Relaxed structures from a DFT study of one HCl molecule in organosilicate glass (SiCOH) with one methyl group to three Si (modelled as Si30C10O55H30)

They can include metastable forms, forms that only their symmetry keeps from distorting, and reference structures, such as a clean host or a free molecule. Many lattices were held, and may come from another functional. Learned potentials proposed many of the starting structures, and made any amorphous part.

A cell of the film with one added HCl (10 C, 1 Cl, 31 H, 55 O and 30 Si atoms), relaxed in r2SCAN+rVV10:
127
Lattice="11.9281 0.253 0.5191 0.2599 12.0237 -0.0703 0.5195 -0.0606 11.5323" pbc="T T T"
H 0.236 8.811 0.301
O 7.792 9.697 0.314
Si 4.7 11.138 0.403
O 6.196 11.765 0.35
Si 11.958 2.399 0.517
C 0.695 9.785 0.494
H 11.958 10.806 0.606
O 0.979 1.049 0.686
O 3.436 0.21 1.065
O 5.111 7.247 1.201
O 8.612 7.392 1.155
Si 9.077 5.843 1.26
O 4.665 9.823 1.329
O 4.348 3.024 1.361
O 11.984 3.746 1.397
H 6.88 4.803 1.536
Si 11.993 5.354 1.637
Si 8.148 8.849 1.643
Si 2.066 0.63 1.804
H 8.168 3.753 2.143
C 7.825 4.792 2.088
O 10.502 5.813 2.056
Si 5.235 8.549 2.148
H 10.077 0.624 2.289
O 1.086 5.484 2.288
Si 0.98 10.009 2.293
O 6.794 8.745 2.538
O 9.295 9.585 2.483
O 1.741 11.433 2.605
O 2.408 1.884 2.763
Si 3.694 2.885 2.84
O 1.898 8.801 2.839
H 8.426 0.601 2.893
C 9.463 0.36 3.15
H 7.623 5.143 3.105
H 6.144 11.465 3.248
O 3.186 4.319 3.354
O 4.396 8.31 3.494
Si 9.943 10.626 3.55
Si 1.888 5.246 3.685
O 11.527 10.271 3.667
H 4.452 11.267 3.743
O 4.81 2.306 3.832
H 9.766 0.992 3.993
Si 2.849 8.215 4.015
C 5.457 11.519 4.1
O 2.452 6.66 4.231
H 0.465 3.478 4.612
H 7.625 1.646 4.728
H 5.762 10.75 4.82
Si 5.241 1.172 4.932
C 0.824 4.454 4.957
O 9.265 10.378 4.999
H 5.412 6.429 5.078
H 4.474 4.951 5.318
H 6.238 4.886 5.354
H 2.754 10.245 5.369
C 6.913 1.631 5.558
C 5.369 5.489 5.638
C 2.718 9.168 5.573
H 0.438 0.562 5.656
H 11.883 5.329 5.713
H 11.501 8.569 5.741
H 1.386 4.296 5.885
H 6.923 2.624 6.013
O 4.118 1.216 6.141
H 1.8 8.955 6.128
H 10.086 7.631 6.234
H 3.565 8.928 6.22
H 7.284 0.918 6.302
C 10.721 8.483 6.505
Si 9.685 10.001 6.519
C 0.479 0.637 6.749
H 0.868 1.622 7.011
H 1.449 11.907 7.037
O 10.393 11.285 7.221
O 8.274 9.765 7.286
Si 5.39 5.778 7.438
H 11.185 8.267 7.469
Si 3.977 1.293 7.734
O 9.752 1.876 7.733
O 6.84 6.398 7.869
O 4.215 6.809 7.909
Si 10.746 0.588 7.964
O 2.856 2.394 8.127
O 5.867 10.404 8.06
O 5.194 4.377 8.273
O 3.755 11.894 8.285
O 5.395 1.743 8.397
O 7.574 3.275 8.366
Si 7.338 9.944 8.559
O 3.524 9.272 8.658
Si 9.096 2.933 8.767
O 9.982 4.283 8.814
Si 6.053 3.143 8.884
Si 4.468 10.568 8.866
O 2.005 4.656 9.1
Si 3.522 7.705 9.065
Si 7.461 6.975 9.245
O 9.045 6.697 9.276
O 1.986 7.249 9.278
O 7.169 8.55 9.352
Si 2.332 3.122 9.46
O 11.624 6.21 9.534
O 10.777 0.363 9.618
O 7.925 11.028 9.615
Si 10.139 5.605 9.738
Si 1.171 5.919 9.683
H 11.123 10.569 9.853
O 0.984 2.397 9.996
Cl 10.945 9.286 9.953
O 9.066 2.26 10.243
O 4.358 7.548 10.446
O 4.758 10.704 10.441
O 5.999 3.192 10.507
O 6.709 6.279 10.508
O 3.392 2.986 10.68
Si 9.986 1.089 10.86
Si 8.073 11.098 11.228
O 9.9 5.218 11.287
O 1.045 5.792 11.289
Si 5.313 6.561 11.297
Si 4.713 3.568 11.419
O 4.542 5.167 11.512
H 2.155 9.761 11.463
O 9.329 12.049 11.574
O 10.999 1.703 11.948

A cell of the film with one added HCl (10 C, 1 Cl, 31 H, 55 O and 30 Si atoms), relaxed in r2SCAN+rVV10:
127
Lattice="11.9281 0.253 0.5191 0.2599 12.0237 -0.0703 0.5195 -0.0606 11.5323" pbc="T T T"
C 0.644 9.706 0.38
Si 4.742 11.132 0.352
O 6.289 11.601 0.373
O 1.108 1.071 0.536
H 11.924 10.734 0.475
O 0.129 3.503 0.814
H 12.085 8.989 0.755
O 3.571 0.271 1.051
O 8.457 7.226 1.119
Si 9.065 5.725 1.221
O 5.092 7.226 1.203
O 4.578 9.789 1.219
O 4.215 3.117 1.351
H 6.982 4.466 1.461
Si 12.006 5.353 1.621
Si 8.199 8.737 1.592
Si 2.131 0.614 1.69
C 7.911 4.557 2.033
O 10.499 5.795 1.999
H 8.364 3.561 2.093
Si 5.223 8.58 2.075
Si 0.971 9.992 2.167
O 1.039 5.472 2.328
H 9.509 0.476 2.372
O 6.786 8.848 2.388
O 1.796 11.386 2.422
O 9.398 9.224 2.54
O 2.366 1.839 2.737
Si 3.618 2.897 2.839
O 1.883 8.798 2.763
H 8.177 11.964 2.857
H 7.658 4.881 3.047
C 9.236 12.026 3.126
H 6.079 11.489 3.194
H 0.603 2.092 3.436
O 3.045 4.249 3.475
O 4.423 8.412 3.451
Si 9.915 10.381 3.566
O 11.537 10.351 3.555
Si 1.842 5.315 3.737
O 4.786 2.313 3.757
H 4.44 11.29 3.832
Si 2.869 8.277 3.942
H 9.06 0.647 4.074
Cl 11.246 2.248 4.105
O 2.549 6.708 4.141
C 5.47 11.555 4.101
H 7.552 1.998 4.624
H 5.835 10.8 4.807
Si 5.257 1.229 4.889
H 0.426 3.801 5.136
H 5.404 6.476 5.088
O 9.431 9.988 5.056
C 0.796 4.826 5.167
H 4.508 4.969 5.315
H 6.275 4.954 5.341
H 2.692 10.307 5.301
C 6.906 1.799 5.484
C 2.734 9.23 5.503
C 5.39 5.528 5.636
H 0.455 0.313 5.654
H 11.856 5.741 5.766
H 6.816 2.736 6.04
H 7.411 1.077 6.134
O 4.14 1.285 6.099
H 1.388 4.947 6.083
H 1.865 8.966 6.11
H 3.627 9.043 6.106
H 11.77 8.627 6.32
Si 9.739 9.939 6.64
C 0.481 0.502 6.731
H 0.904 1.496 6.897
H 10.436 7.624 6.901
C 10.929 8.594 7.021
H 1.41 11.794 7.125
O 10.227 11.386 7.182
O 8.291 9.642 7.322
Si 5.416 5.801 7.439
Si 3.977 1.339 7.689
O 9.811 1.951 7.723
O 6.869 6.417 7.873
O 4.239 6.83 7.916
Si 10.728 0.602 7.955
H 11.322 8.643 8.041
O 5.902 10.444 8.03
O 2.837 2.428 8.066
O 3.766 11.92 8.201
O 5.222 4.4 8.272
O 5.384 1.775 8.387
O 7.59 3.267 8.414
O 3.553 9.306 8.624
Si 7.339 9.922 8.565
O 9.965 4.387 8.733
Si 9.143 2.992 8.762
Si 4.488 10.614 8.811
Si 6.06 3.158 8.9
O 1.974 4.697 9.052
Si 3.542 7.744 9.054
O 9.04 6.781 9.337
Si 7.446 6.993 9.269
O 2.001 7.292 9.271
Si 2.293 3.155 9.392
O 7.087 8.559 9.399
O 10.786 0.385 9.591
O 11.62 6.3 9.562
O 7.994 10.979 9.605
Si 10.142 5.659 9.72
Si 1.178 5.963 9.683
O 0.943 2.429 9.922
O 9.185 2.354 10.253
O 4.366 7.607 10.444
O 4.774 10.803 10.38
O 5.959 3.202 10.525
O 6.682 6.263 10.503
O 3.352 3.012 10.612
Si 10.044 1.115 10.838
O 9.919 5.162 11.237
Si 8.189 11.045 11.213
O 1.088 5.822 11.293
Si 5.287 6.576 11.282
H 2.097 9.633 11.338
Si 4.643 3.607 11.384
O 4.467 5.206 11.446
Si 0.589 2.088 11.475
O 9.338 12.112 11.541
O 8.621 9.604 11.795
O 11.059 1.658 11.973

A cell of the film with one added HCl (10 C, 1 Cl, 31 H, 55 O and 30 Si atoms), relaxed in r2SCAN+rVV10:
127
Lattice="11.9281 0.253 0.5191 0.2599 12.0237 -0.0703 0.5195 -0.0606 11.5323" pbc="T T T"
O 1.122 0.994 0.336
Si 4.759 11.15 0.313
O 6.293 11.657 0.31
C 0.503 9.155 0.472
O 3.567 0.296 0.945
H 11.813 8.505 1.041
O 4.626 9.849 1.246
O 11.863 3.587 1.282
O 5.053 7.283 1.292
O 8.665 7.362 1.345
Si 9.159 5.823 1.367
Si 2.075 0.494 1.531
O 3.979 3.158 1.451
Si 12.046 5.173 1.544
Si 8.157 8.857 1.604
H 6.979 4.792 1.789
O 1.249 5.118 2.13
O 10.641 5.787 2.061
Si 5.216 8.646 2.148
O 1.772 11.148 2.053
H 8.308 3.689 2.184
C 7.975 4.731 2.24
Si 0.916 9.767 2.152
O 9.271 9.736 2.34
H 9.972 0.79 2.424
O 6.786 8.856 2.473
O 2.207 1.633 2.666
Si 3.46 2.646 2.901
O 1.789 8.685 2.972
H 8.343 0.658 3.085
C 9.396 0.432 3.28
H 7.888 5.01 3.295
O 4.389 8.549 3.522
O 11.521 10.337 3.547
Si 9.935 10.665 3.495
H 6.661 11.515 3.452
Si 1.915 5.147 3.61
O 4.69 1.961 3.657
O 2.885 6.433 3.656
O 2.894 3.865 3.783
Si 2.897 8.025 3.949
H 9.705 0.996 4.168
H 5.178 10.927 4.205
C 6.08 11.517 4.381
H 7.507 2.48 4.513
Cl 2.589 11.322 4.788
Si 5.424 1.23 4.922
C 0.636 5.134 4.929
O 9.305 10.193 4.908
H 6.678 11.005 5.142
H 5.182 6.479 5.238
H 11.922 4.504 5.35
C 6.94 2.175 5.399
H 4.379 4.91 5.415
H 6.142 5.006 5.351
H 11.925 6.273 5.399
H 0.337 1.101 5.649
C 5.243 5.501 5.728
C 2.622 8.279 5.749
H 1.094 5.096 5.925
H 7.602 1.563 6.022
H 6.704 3.076 5.97
H 1.839 9 5.978
H 3.043 11.318 5.989
H 11.677 8.694 6.069
O 4.355 1.279 6.18
H 2.368 7.329 6.229
H 3.548 8.64 6.203
Si 9.704 10.065 6.468
H 10.312 7.711 6.629
C 10.842 8.659 6.775
O 10.336 11.473 6.97
H 1.117 0.52 7.129
H 0.405 2.133 7.087
O 8.277 9.805 7.2
C 12.209 1.356 7.259
Si 5.346 5.709 7.537
Si 4.043 1.311 7.743
O 9.516 1.942 7.751
H 11.248 8.659 7.792
Si 10.613 0.722 7.869
O 6.839 6.247 7.928
O 5.848 10.426 7.948
O 2.888 2.391 8.074
O 4.255 6.79 8.073
O 3.734 11.878 8.156
O 5.089 4.319 8.369
Si 7.306 9.933 8.45
O 5.383 1.702 8.58
O 7.479 3.359 8.611
O 3.51 9.282 8.635
Si 4.466 10.577 8.788
Si 9.007 2.962 8.893
O 9.922 4.297 8.919
O 1.905 4.679 8.866
Si 5.96 3.14 9.07
Si 3.498 7.738 9.131
O 7.071 8.528 9.199
Si 2.259 3.172 9.328
Si 7.395 6.958 9.268
O 1.957 7.259 9.288
O 8.983 6.73 9.378
O 10.693 0.33 9.466
O 7.935 10.958 9.535
Si 1.139 5.903 9.611
O 11.556 6.285 9.564
O 0.892 2.438 9.818
Si 10.091 5.64 9.812
O 9.068 2.208 10.33
O 4.811 10.752 10.344
O 3.225 3.143 10.63
O 6.61 6.368 10.562
O 4.271 7.671 10.557
O 5.832 3.215 10.685
Si 9.995 0.96 10.787
Si 8.127 10.965 11.142
O 1.102 5.611 11.198
O 9.891 5.25 11.363
Si 5.225 6.644 11.372
Si 4.496 3.664 11.494
O 4.418 5.269 11.545
H 1.937 8.845 11.458
O 9.39 11.884 11.507
O 8.368 9.462 11.684
O 11.069 1.477 11.859
Si 12.481 2.238 11.861
H 12.403 10.103 11.949

A cell of the film with one added HCl (10 C, 1 Cl, 31 H, 55 O and 30 Si atoms), relaxed in r2SCAN+rVV10:
127
Lattice="11.9281 0.253 0.5191 0.2599 12.0237 -0.0703 0.5195 -0.0606 11.5323" pbc="T T T"
O 1.141 1 0.334
Si 4.761 11.15 0.323
O 6.292 11.664 0.301
C 0.512 9.183 0.457
O 3.574 0.295 0.964
H 11.853 8.512 1.011
O 11.842 3.574 1.276
O 5.063 7.283 1.293
O 8.675 7.367 1.336
O 4.64 9.85 1.259
Si 9.154 5.823 1.365
Si 2.079 0.5 1.54
O 3.977 3.167 1.459
Si 12.037 5.157 1.547
Si 8.16 8.859 1.599
H 6.97 4.793 1.777
O 1.237 5.085 2.138
O 10.634 5.777 2.062
Si 0.924 9.77 2.146
O 1.763 11.162 2.067
H 8.297 3.703 2.211
C 7.96 4.745 2.242
Si 5.227 8.642 2.156
O 9.277 9.747 2.319
H 10.014 0.79 2.427
O 6.798 8.85 2.481
O 2.209 1.639 2.675
Si 3.463 2.651 2.91
O 1.812 8.689 2.949
H 8.384 0.677 3.09
C 9.433 0.434 3.281
H 7.858 5.045 3.29
O 4.401 8.537 3.53
O 11.527 10.31 3.549
Si 9.945 10.661 3.484
H 6.702 11.527 3.466
Si 1.913 5.142 3.612
O 2.883 6.428 3.629
O 4.693 1.966 3.665
O 2.896 3.865 3.797
Si 2.903 8.016 3.937
H 9.752 0.985 4.173
H 5.181 10.949 4.153
C 6.085 11.522 4.372
H 7.502 2.505 4.528
Cl 2.599 11.301 4.804
Si 5.428 1.231 4.927
C 0.639 5.139 4.937
O 9.299 10.187 4.89
H 6.646 10.988 5.146
H 5.172 6.477 5.243
C 6.941 2.178 5.41
H 11.93 4.506 5.364
H 4.36 4.913 5.425
H 6.123 4.998 5.351
H 11.922 6.275 5.401
H 0.341 1.101 5.638
C 5.229 5.499 5.733
C 2.605 8.254 5.737
H 1.097 5.11 5.933
H 7.612 1.562 6.02
H 6.698 3.066 5.999
H 1.809 8.962 5.962
H 3.052 11.292 6.006
H 11.654 8.682 6.088
O 4.361 1.267 6.186
H 2.358 7.296 6.205
H 3.518 8.624 6.209
Si 9.688 10.071 6.453
H 10.274 7.713 6.635
C 10.809 8.658 6.783
O 10.33 11.479 6.942
H 1.115 0.52 7.121
H 0.403 2.133 7.077
C 12.209 1.356 7.248
O 8.254 9.834 7.179
Si 5.343 5.708 7.541
Si 4.046 1.311 7.748
O 9.515 1.943 7.746
H 11.202 8.661 7.805
Si 10.61 0.72 7.853
O 6.838 6.245 7.923
O 5.835 10.431 7.959
O 2.896 2.4 8.072
O 4.252 6.789 8.081
O 3.728 11.885 8.173
O 5.093 4.319 8.377
Si 7.299 9.939 8.442
O 5.386 1.703 8.586
O 7.484 3.359 8.624
O 3.501 9.283 8.637
Si 4.455 10.579 8.801
Si 9.014 2.959 8.895
O 9.932 4.293 8.92
O 1.908 4.683 8.87
Si 5.964 3.14 9.079
Si 3.497 7.74 9.138
O 7.082 8.528 9.183
Si 2.264 3.175 9.328
Si 7.398 6.958 9.26
O 1.958 7.26 9.305
O 10.688 0.313 9.447
O 8.986 6.725 9.37
O 7.934 10.958 9.53
Si 1.14 5.902 9.621
O 11.557 6.287 9.575
O 0.9 2.435 9.813
Si 10.093 5.637 9.812
O 9.084 2.202 10.328
O 4.794 10.747 10.359
O 3.227 3.148 10.634
O 6.614 6.376 10.559
O 4.277 7.68 10.561
O 5.833 3.214 10.694
Si 10.003 0.943 10.774
Si 8.123 10.964 11.136
O 1.101 5.601 11.207
Si 0.558 1.974 11.334
O 9.884 5.246 11.363
Si 5.231 6.649 11.372
H 1.945 8.92 11.423
Si 4.497 3.669 11.499
O 4.423 5.275 11.543
O 9.393 11.874 11.499
O 8.351 9.459 11.681
O 11.088 1.444 11.842
H 12.378 10.127 11.962
